Relaxed surfaces of Hf2Ni (Fd-3m)

Miller indices refer to the conventional cell with roughly a = 12.1 Å. A slab's termination, or an adsorbate's site, needn't be the most stable one. Unless it was free, the lattice is the bulk crystal's, which may come from another functional.

A (111) slab (64 Hf and 32 Ni atoms), relaxed in r2SCAN:
96
Lattice="8.5197 0 0 0 14.7565 0 0 0 28.9125" pbc="T T F"
Hf 2.13 4.424 8.011
Hf 4.448 7.405 8.242
Hf 8.331 7.405 8.242
Hf 6.39 11.144 8.219
Hf 4.924 14.011 8.151
Hf 7.856 14.011 8.151
Hf 2.13 1.23 8.614
Ni 2.13 6.496 9.157
Ni 2.13 13.694 9.308
Hf 6.39 1.718 9.519
Hf 4.803 4.7 9.541
Hf 7.977 4.7 9.541
Hf 2.13 9.125 9.603
Hf 0.492 11.811 9.642
Hf 3.767 11.811 9.642
Ni 0.323 2.379 9.713
Ni 3.937 2.379 9.713
Ni 6.39 7.008 9.842
Ni 4.9 9.384 9.757
Ni 7.879 9.384 9.757
Ni 6.39 13.535 10.143
Hf 0.136 0.04 10.935
Hf 4.124 0.04 10.935
Hf 2.13 3.984 10.978
Hf 0.371 7.143 11.124
Hf 3.888 7.143 11.124
Hf 6.39 11.118 11.151
Ni 2.13 1.457 11.995
Ni 6.39 8.476 12.012
Hf 4.804 2.854 12.197
Hf 7.976 2.854 12.197
Hf 2.13 12.785 12.198
Ni 6.39 0.777 12.33
Hf 6.39 5.624 12.258
Hf 0.535 10.027 12.258
Hf 3.725 10.027 12.258
Ni 4.616 12.556 12.404
Ni 8.163 12.556 12.404
Ni 0.59 5.218 12.789
Ni 3.669 5.218 12.789
Ni 2.13 7.928 12.826
Hf 0.581 0.35 13.959
Hf 3.678 0.35 13.959
Hf 6.39 10.358 14.001
Hf 6.39 13.544 13.992
Hf 2.13 3.155 14.073
Hf 4.766 7.646 14.083
Hf 8.013 7.646 14.083
Hf 6.39 1.764 14.84
Hf 0.506 12.029 14.83
Hf 3.753 12.029 14.83
Hf 2.13 6.132 14.92
Hf 2.13 9.317 14.911
Hf 4.841 4.569 14.954
Hf 7.938 4.569 14.954
Ni 6.39 11.747 16.087
Ni 4.85 14.457 16.123
Ni 7.929 14.457 16.123
Ni 0.357 7.12 16.509
Ni 3.903 7.12 16.509
Ni 2.13 4.141 16.583
Hf 0.544 2.065 16.715
Hf 3.716 2.065 16.715
Hf 6.39 6.89 16.715
Hf 4.795 9.648 16.654
Hf 7.984 9.648 16.654
Hf 2.13 14.051 16.655
Ni 6.39 3.462 16.917
Ni 2.13 11.199 16.9
Hf 2.13 8.557 17.762
Hf 4.631 12.533 17.788
Hf 8.148 12.533 17.788
Hf 6.39 0.934 17.934
Hf 4.396 4.879 17.978
Hf 8.383 4.879 17.978
Ni 2.13 6.141 18.77
Ni 2.13 12.667 19.071
Ni 4.583 2.54 19.199
Ni 8.197 2.54 19.199
Ni 0.64 10.292 19.156
Ni 3.619 10.292 19.156
Hf 4.752 7.864 19.271
Hf 8.027 7.864 19.271
Hf 6.39 10.55 19.31
Hf 0.543 0.219 19.372
Hf 3.717 0.219 19.372
Hf 2.13 3.201 19.393
Ni 6.39 5.981 19.604
Ni 6.39 13.18 19.756
Hf 6.39 3.689 20.298
Hf 2.13 8.531 20.694
Hf 0.188 12.271 20.67
Hf 4.071 12.271 20.67
Hf 0.664 5.665 20.762
Hf 3.596 5.665 20.762
Hf 6.39 0.494 20.901

A (111) slab (32 Hf and 16 Ni atoms), relaxed in r2SCAN with the first 17 atoms held:
48
Lattice="8.5197 0 0 -4.2598 7.3782 0 0 0 27.4076" pbc="T T F"
Hf 4.794 0.308 12.085
Hf 7.985 0.308 12.085
Hf 6.39 3.072 12.085
Hf -2.13 6.149 12.518
Hf 2.13 1.847 12.951
Hf 0.534 4.61 12.951
Hf 3.726 4.61 12.951
Ni -2.13 4.253 14.456
Ni -3.772 7.097 14.456
Ni -0.488 7.097 14.456
Hf -0.534 2.151 14.69
Hf 4.794 2.151 14.69
Hf 2.13 6.765 14.69
Ni 2.13 3.689 14.855
Hf 2.13 1.23 15.996
Hf 0 4.919 15.996
Hf 4.26 4.919 15.996
Ni -2.13 6.149 7.516
Hf 2.13 1.872 7.652
Hf 0.556 4.598 7.652
Hf 3.704 4.598 7.652
Ni -0.562 2.135 8.03
Ni 4.822 2.135 8.03
Ni 2.13 6.798 8.03
Hf -2.13 4.095 9.098
Hf -3.908 7.175 9.098
Hf -0.352 7.175 9.098
Ni 6.39 1.23 10.082
Hf 0.459 2.724 10.23
Hf 3.801 2.724 10.23
Hf 2.13 5.619 10.23
Ni 2.13 0.724 10.696
Ni -0.438 5.172 10.696
Ni 4.697 5.172 10.696
Ni -2.13 6.149 17.185
Hf 4.77 0.294 17.304
Hf 8.01 0.294 17.304
Hf 6.39 3.101 17.304
Ni 0.419 2.702 17.465
Ni 3.84 2.702 17.465
Ni 2.13 5.664 17.465
Hf 2.13 0.58 19.059
Hf 2.13 3.689 19.058
Hf -0.562 5.243 19.059
Hf 4.822 5.243 19.059
Hf -0.553 2.14 19.819
Hf 4.813 2.14 19.819
Hf 2.13 6.787 19.819

A (110) slab (48 Hf and 24 Ni atoms), relaxed in r2SCAN with the first 24 atoms held:
72
Lattice="8.5197 0 0 0 12.0486 0 0 0 26.1838" pbc="T T F"
Hf 0 0 11.76
Hf 4.26 0 11.76
Hf 6.39 2.262 11.76
Ni 0.488 2.667 11.76
Ni 3.772 2.667 11.76
Hf 2.13 5.274 11.76
Hf 6.39 6.775 11.76
Ni 4.748 9.381 11.76
Ni 8.032 9.381 11.76
Hf 2.13 9.787 11.76
Ni 2.13 0.345 13.402
Hf 4.794 4.518 13.355
Hf 7.985 4.518 13.355
Hf 0.534 7.53 13.355
Hf 3.726 7.53 13.355
Ni 6.39 11.704 13.402
Hf 2.13 3.012 13.89
Hf 6.39 9.036 13.89
Hf 4.794 1.506 14.424
Hf 7.985 1.506 14.424
Ni 2.13 5.679 14.378
Ni 6.39 6.369 14.378
Hf 0.534 10.543 14.424
Hf 3.726 10.543 14.424
Hf 6.39 3.601 7.486
Hf 0 6.024 7.533
Hf 4.26 6.024 7.533
Hf 2.13 8.448 7.486
Hf 2.13 0.889 7.611
Hf 6.39 11.159 7.611
Ni 0.508 3.462 7.831
Ni 3.752 3.462 7.831
Ni 4.768 8.587 7.831
Ni 8.012 8.587 7.831
Hf 4.81 1.472 9.038
Hf 7.97 1.472 9.038
Ni 2.13 5.653 9.043
Ni 6.39 6.395 9.043
Hf 0.55 10.576 9.038
Hf 3.71 10.576 9.038
Hf 2.13 2.926 9.799
Hf 6.39 9.122 9.799
Ni 2.13 0.313 10.109
Hf 4.784 4.52 10.085
Hf 7.996 4.52 10.085
Hf 0.524 7.529 10.085
Hf 3.736 7.529 10.085
Ni 6.39 11.736 10.109
Ni 0.391 3.371 15.857
Ni 3.869 3.371 15.857
Ni 4.651 8.678 15.857
Ni 8.129 8.678 15.857
Hf 2.13 0.701 16.051
Hf 6.39 3.734 16.116
Hf 0 6.024 16.07
Hf 4.26 6.024 16.07
Hf 2.13 8.315 16.116
Hf 6.39 11.347 16.051
Hf 2.13 3.353 17.628
Hf 6.39 8.696 17.628
Hf 4.738 1.51 17.707
Hf 8.042 1.51 17.707
Hf 0.478 10.538 17.707
Hf 3.782 10.538 17.707
Ni 2.13 5.965 17.803
Ni 6.39 6.084 17.803
Ni 2.13 0.569 18.428
Ni 6.39 11.48 18.428
Hf 4.732 4.498 18.675
Hf 8.047 4.498 18.675
Hf 0.472 7.551 18.675
Hf 3.788 7.551 18.675

A (100) slab (64 Hf and 32 Ni atoms), relaxed in r2SCAN:
96
Lattice="8.5197 0 0 0 17.0393 0 0 0 27.0486" pbc="T T F"
Hf 1.727 2.13 7.838
Hf 6.792 2.13 7.838
Ni 0 0.301 8.176
Ni 0 3.959 8.176
Hf 0 6.485 8.189
Hf 0 14.814 8.189
Ni 0 9.189 8.588
Ni 0 12.11 8.588
Hf 2.59 4.865 8.934
Hf 5.93 4.865 8.934
Hf 2.59 16.435 8.934
Hf 5.93 16.435 8.934
Hf 2.527 8.144 8.986
Hf 5.993 8.144 8.986
Hf 2.527 13.155 8.986
Hf 5.993 13.155 8.986
Hf 4.26 2.13 9.6
Hf 4.26 10.65 9.788
Ni 1.43 10.65 10.241
Ni 7.089 10.65 10.241
Ni 1.437 2.13 10.285
Ni 7.082 2.13 10.285
Hf 0 4.449 10.655
Hf 0 16.85 10.655
Ni 1.792 6.361 10.828
Ni 6.727 6.361 10.828
Hf 0 8.173 10.8
Hf 0 13.126 10.8
Ni 1.792 14.939 10.828
Ni 6.727 14.939 10.828
Hf 4.26 6.432 11.164
Hf 4.26 14.867 11.164
Hf 2.681 0.544 11.962
Hf 5.839 0.544 11.962
Hf 2.681 3.716 11.962
Hf 5.839 3.716 11.962
Hf 2.683 9.079 11.998
Hf 5.837 9.079 11.998
Hf 2.683 12.22 11.998
Hf 5.837 12.22 11.998
Hf 0 10.65 12.668
Hf 0 2.13 12.772
Ni 0 4.774 13.276
Ni 0 7.988 13.347
Ni 0 13.311 13.347
Ni 0 16.525 13.276
Hf 2.13 6.381 13.524
Hf 6.39 6.381 13.524
Hf 2.13 14.918 13.524
Hf 6.39 14.918 13.524
Ni 4.26 7.988 13.702
Ni 4.26 13.311 13.702
Ni 4.26 4.774 13.773
Ni 4.26 16.525 13.773
Hf 4.26 2.13 14.276
Hf 4.26 10.65 14.38
Hf 1.579 0.544 15.087
Hf 6.941 0.544 15.087
Hf 1.579 3.716 15.087
Hf 6.941 3.716 15.087
Hf 1.577 9.079 15.051
Hf 6.943 9.079 15.051
Hf 1.577 12.22 15.051
Hf 6.943 12.22 15.051
Hf 0 6.432 15.885
Hf 0 14.867 15.885
Ni 2.468 6.361 16.221
Ni 6.052 6.361 16.221
Hf 4.26 8.173 16.249
Hf 4.26 13.126 16.249
Ni 2.468 14.939 16.221
Ni 6.052 14.939 16.221
Hf 4.26 4.449 16.394
Hf 4.26 16.85 16.394
Ni 2.823 2.13 16.764
Ni 5.697 2.13 16.764
Ni 2.829 10.65 16.808
Ni 5.69 10.65 16.808
Hf 0 10.65 17.26
Hf 0 2.13 17.449
Hf 1.67 4.865 18.115
Hf 6.85 4.865 18.115
Hf 1.733 8.144 18.063
Hf 6.786 8.144 18.063
Hf 1.733 13.155 18.063
Hf 6.786 13.155 18.063
Hf 1.67 16.435 18.115
Hf 6.85 16.435 18.115
Ni 4.26 9.189 18.46
Ni 4.26 12.11 18.46
Ni 4.26 0.301 18.873
Ni 4.26 3.959 18.873
Hf 4.26 6.485 18.86
Hf 4.26 14.814 18.86
Hf 2.533 2.13 19.211
Hf 5.987 2.13 19.211

A (311) slab (48 Hf and 24 Ni atoms), relaxed in r2SCAN with the first 30 atoms held:
72
Lattice="8.5197 0 0 -4.2598 14.1282 0 0 0 25.7761" pbc="T T F"
Ni 2.13 9.044 11.011
Hf -2.13 11.879 11.136
Hf 0.534 13.645 11.133
Hf 3.726 13.645 11.133
Ni 0.488 2.422 11.219
Ni 3.772 2.422 11.219
Hf 6.39 2.249 11.585
Hf 2.13 4.495 11.815
Hf 6.39 6.742 12.044
Ni 0.488 6.569 12.411
Ni 3.772 6.569 12.411
Hf -0.534 9.474 12.497
Hf 4.794 9.474 12.497
Hf 2.13 11.239 12.494
Ni -2.13 14.075 12.619
Ni 2.13 13.78 13.243
Hf -0.534 4.336 13.405
Hf 4.794 4.336 13.405
Hf 0 1.284 13.631
Hf 4.26 1.284 13.631
Hf 2.13 8.349 13.631
Hf -3.726 12.361 13.857
Hf -0.534 12.361 13.857
Ni 2.13 2.917 14.019
Ni 6.39 2.622 14.643
Hf 2.13 5.458 14.769
Hf -0.534 7.223 14.766
Hf 4.794 7.223 14.766
Ni 0.488 10.128 14.851
Ni 3.772 10.128 14.851
Hf 0.5 6.159 7.559
Hf 3.76 6.159 7.559
Hf 6.39 4.317 7.715
Hf 2.13 8.707 7.919
Ni -0.723 8.61 8.117
Ni 4.983 8.61 8.117
Hf -2.13 10.826 8.177
Hf 2.13 13.038 8.499
Hf 2.13 3.594 8.733
Hf 4.849 1.778 8.869
Hf 7.931 1.778 8.869
Ni 6.39 6.527 8.933
Ni -3.672 12.93 9.014
Ni -0.588 12.93 9.014
Ni 2.13 5.949 9.531
Hf 0.523 10.693 9.713
Hf 3.737 10.693 9.713
Hf 2.13 0.761 10.048
Hf 0.176 7.627 10.14
Hf 4.084 7.627 10.14
Hf -0.511 4.612 10.197
Hf 4.771 4.612 10.197
Ni -2.13 9.275 10.322
Hf -2.13 9.966 15.269
Hf 2.13 12.42 15.372
Hf 2.13 0.308 15.729
Ni 4.58 0.07 15.933
Ni 8.199 0.07 15.933
Hf 0.557 2.965 16.13
Hf 3.702 2.965 16.13
Hf 6.39 4.683 16.153
Ni 2.13 7.575 16.305
Ni -2.13 7.358 16.809
Ni 2.13 10.417 16.791
Hf 6.39 1.518 16.858
Hf -0.4 12.003 17.086
Hf 4.659 12.003 17.086
Hf 0.107 8.977 17.191
Hf 4.153 8.977 17.191
Hf 0.458 5.875 17.302
Hf 3.802 5.875 17.302
Ni -2.13 10.219 17.754

A (331) slab (64 Hf and 32 Ni atoms), relaxed in r2SCAN with the first 41 atoms held:
96
Lattice="8.5197 0 0 4.2598 18.5682 0 0 0 25.9196" pbc="T T F"
Ni 3.772 4.551 11.034
Ni 9.008 4.551 11.034
Hf 6.39 4.156 11.127
Hf 4.794 15.759 11.13
Hf 7.985 15.759 11.13
Hf 3.726 9.65 11.472
Hf 9.054 9.65 11.472
Hf 4.26 1.955 11.646
Hf 8.52 1.955 11.646
Hf 6.39 11.239 11.646
Hf 3.726 12.827 11.821
Hf 9.054 12.827 11.821
Hf 4.794 6.718 12.163
Hf 7.985 6.718 12.163
Hf 6.39 18.321 12.165
Ni 9.008 17.927 12.258
Ni 12.292 17.927 12.258
Ni 6.39 8.755 12.733
Ni 2.13 8.083 12.891
Hf 10.65 15.39 12.856
Hf 2.13 5.375 13.028
Ni 2.13 2.667 13.165
Hf 6.39 13.929 13.2
Ni 6.39 1.995 13.324
Ni 4.748 11.391 13.798
Ni 8.032 11.391 13.798
Hf 4.794 4.032 13.894
Hf 7.985 4.032 13.894
Hf 10.65 10.997 13.891
Hf 4.794 16.491 14.236
Hf 7.985 16.491 14.236
Hf 4.26 8.795 14.41
Hf 8.52 8.795 14.41
Hf 10.65 18.08 14.41
Hf 0.534 1.1 14.585
Hf 3.726 1.1 14.585
Hf 6.39 6.594 14.929
Hf 3.726 13.559 14.927
Hf 9.054 13.559 14.927
Ni 3.772 6.199 15.022
Ni 9.008 6.199 15.022
Ni 6.39 8.093 7.746
Hf 6.39 0.143 7.921
Hf 6.39 10.717 7.927
Ni 2.13 6.79 8.047
Hf 3.767 8.873 8.345
Hf 9.012 8.873 8.345
Hf 6.39 15.968 8.348
Hf 4.826 2.758 8.668
Hf 7.953 2.758 8.668
Ni 3.789 16.231 8.667
Ni 8.991 16.231 8.667
Hf 4.386 13.65 8.942
Hf 8.394 13.65 8.942
Hf 4.746 5.93 9.006
Hf 8.033 5.93 9.006
Hf 2.13 4.198 9.196
Hf 10.65 11.416 9.394
Hf 4.8 18.474 9.357
Hf 7.98 18.474 9.357
Ni 4.656 11.167 9.607
Ni 8.123 11.167 9.607
Ni 2.13 1.782 10.027
Hf 6.39 8.497 10.064
Ni 6.39 1.349 10.158
Ni 10.65 14.37 10.277
Hf 2.13 7.081 10.412
Hf 10.65 17.182 10.416
Ni 6.39 13.662 10.54
Ni 10.65 15.63 15.492
Hf 2.13 3.662 15.618
Hf 6.39 12.143 15.642
Ni 6.39 14.969 15.767
Ni 6.39 9.414 15.903
Hf 6.39 2.17 16.002
Ni 2.13 8.97 16.037
Ni 8.978 18.279 16.446
Ni 12.322 18.279 16.446
Hf 3.721 10.857 16.7
Hf 9.059 10.857 16.7
Hf 6.39 17.937 16.651
Hf 2.13 6.551 16.861
Hf 4.765 4.814 17.035
Hf 8.014 4.814 17.035
Hf 4.111 15.717 17.089
Hf 8.668 15.717 17.089
Hf 4.823 8 17.386
Hf 7.957 8 17.386
Ni 4.724 13.125 17.382
Ni 8.055 13.125 17.382
Hf 0.518 1.87 17.667
Hf 3.742 1.87 17.667
Hf 10.65 13.355 17.689
Ni 2.13 3.958 17.995
Hf 6.39 10.608 18.134
Ni 6.39 3.103 18.214

A (210) slab (64 Hf and 32 Ni atoms), relaxed in r2SCAN with the first 37 atoms held:
96
Lattice="12.0486 0 0 -6.0243 13.4708 0 0 0 26.3938" pbc="T T F"
Ni -0.345 13.316 11.233
Hf 4.518 2.696 11.36
Ni 2.667 7.198 11.541
Hf 3.012 0 11.696
Hf 7.53 1.683 11.698
Hf 0 6.735 11.696
Hf 4.518 11.788 11.693
Ni -2.667 6.272 11.85
Hf -4.518 10.774 12.031
Ni 0.345 0.154 12.158
Hf 2.262 4.715 12.369
Hf 6.775 4.715 12.369
Ni 0.345 9.275 12.58
Hf 1.506 12.126 12.707
Ni 9.381 3.157 12.888
Hf 0 2.694 13.043
Hf 7.53 7.747 13.04
Hf 3.012 9.43 13.043
Hf -1.506 11.112 13.045
Ni 2.667 2.231 13.197
Hf 4.518 6.733 13.378
Ni 5.679 9.584 13.506
Hf 5.274 0.674 13.716
Hf 9.787 0.674 13.716
Ni -0.345 5.234 13.927
Hf -1.506 8.085 14.054
Ni -3.357 12.587 14.235
Hf 4.518 3.706 14.387
Hf 9.036 5.388 14.39
Hf 1.506 7.071 14.392
Hf 6.024 12.124 14.39
Ni 3.357 11.661 14.544
Hf 7.53 2.692 14.725
Ni 6.369 5.543 14.853
Hf -3.763 10.103 15.063
Hf 0.751 10.103 15.063
Ni 0.345 1.193 15.274
Hf 6.159 5.082 7.819
Ni 3.689 5.955 7.988
Hf 3.624 3.366 8.355
Ni 8.638 4.556 8.356
Hf -0.886 3.406 8.475
Ni 5.49 7.832 8.715
Hf 4.75 10.631 8.822
Hf -1.541 6.404 8.88
Hf 5.987 1.34 9.066
Hf 7.591 9.733 9.096
Ni 8.545 2.043 9.239
Hf 1.437 5.435 9.259
Hf 2.736 8.242 9.266
Ni 3.412 1.003 9.401
Hf -5.13 12.835 9.596
Ni 0.16 8.129 9.687
Hf 2.386 12.872 9.698
Ni 6.494 3.776 9.894
Hf 7.586 6.696 9.947
Hf 1.478 2.367 10.306
Hf 4.503 5.754 10.27
Hf 0.01 10.801 10.307
Ni -2.706 11.282 10.327
Ni 2.668 10.454 10.53
Hf 10.625 1.293 10.637
Hf 9.241 4.11 10.638
Ni -0.223 4.213 10.823
Hf -2.228 8.727 10.94
Hf 5.295 8.721 11.02
Hf 1.506 4.006 15.39
Ni 3.285 8.473 15.485
Hf 5.885 8.295 15.617
Hf 3.05 1.285 15.719
Hf 10.558 2.99 15.753
Ni 8.631 7.603 15.821
Hf 1.593 13.08 15.815
Hf -1.433 12.122 16.142
Ni 5.755 1.566 16.158
Hf 3.78 6.037 16.354
Hf -0.677 6.083 16.385
Ni 5.913 10.696 16.717
Hf 4.659 13.464 16.811
Ni 8.67 4.379 16.924
Hf 3.331 10.572 16.872
Ni 3.402 3.555 17.011
Hf 6.042 4.096 17.101
Hf -1.522 9.066 17.122
Hf -4.464 12.47 17.099
Ni 6.579 6.621 17.303
Ni 0.599 10.728 17.368
Hf 1.568 8.069 17.482
Hf 8.298 1.952 17.588
Hf 0.84 2.017 17.698
Hf 7.53 9.298 17.994
Hf 8.94 6.591 18.17
Hf 1.671 5.017 18.323
Hf 4.706 8.002 18.322
Hf -1.259 4.06 18.598
Ni -0.439 6.536 18.726
